Relaxed point defects in MgAl2Se2S2 (R-3m)

Each is one defect in a periodic cell, named by the atoms that it adds and removes. Nearby atoms may have rearranged, and its site needn't be the most stable one. Unless it was free, the lattice is the bulk crystal's, which may come from another functional.

One interstitial Se atom (Al14Mg7S14Se15), loosely relaxed in r2SCAN+rVV10:
50
Lattice="-9.4984 -3.2903 0 -7.5987 6.5807 0 -1.8997 -1.0968 -12.5518" pbc="T T T"
Mg -9.541 -1.14 -12.525
Mg -1.908 -1.089 -12.545
Mg -15.249 2.195 -12.529
S -15.249 0.014 -11.27
S -7.603 -0.018 -11.306
S -3.844 0.01 -11.255
S -13.286 3.29 -11.277
S -11.416 -0.011 -11.223
S -9.525 3.277 -11.247
S -9.566 -3.314 -11.11
Al -7.496 -0.094 -9.165
Al -11.347 0.024 -9.061
Al -15.229 0.197 -9.125
Al -3.99 0.239 -9.129
Al -9.37 3.047 -9.121
Al -13.144 3.325 -9.129
Al -9.526 -3.256 -8.925
Se -7.406 2.038 -8.066
Se -5.645 -1.099 -8.007
Se -9.381 -0.983 -7.997
Se -13.379 -0.846 -8.029
Se -11.317 2.207 -7.986
Se -15.029 2.342 -8.024
Se -2.233 0.076 -7.578
Se -8.617 4.669 -7.573
Se -9.542 -3.323 -4.575
Se -11.442 -0.05 -4.603
Se -7.64 -0.053 -4.591
Se -13.343 3.24 -4.594
Se -5.761 3.254 -4.604
Se -3.882 -0.06 -4.532
Se -9.558 3.227 -4.544
Al -5.776 -1.168 -3.48
Al -9.546 -1.134 -3.502
Al -15.246 2.148 -3.511
Al -11.462 2.13 -3.497
Al -7.644 2.134 -3.505
Al -3.859 2.157 -3.527
Al -9.548 5.436 -3.5
S -15.237 2.196 -1.352
S -3.828 2.193 -1.371
S -9.531 -1.111 -1.34
S -5.757 -1.137 -1.323
S -11.446 2.182 -1.343
S -7.628 2.151 -1.349
S -9.502 5.472 -1.344
Mg -3.822 -0.015 -0.071
Mg -5.736 3.286 -0.059
Mg -11.427 0.005 -0.028
Mg -9.521 3.261 -0.04
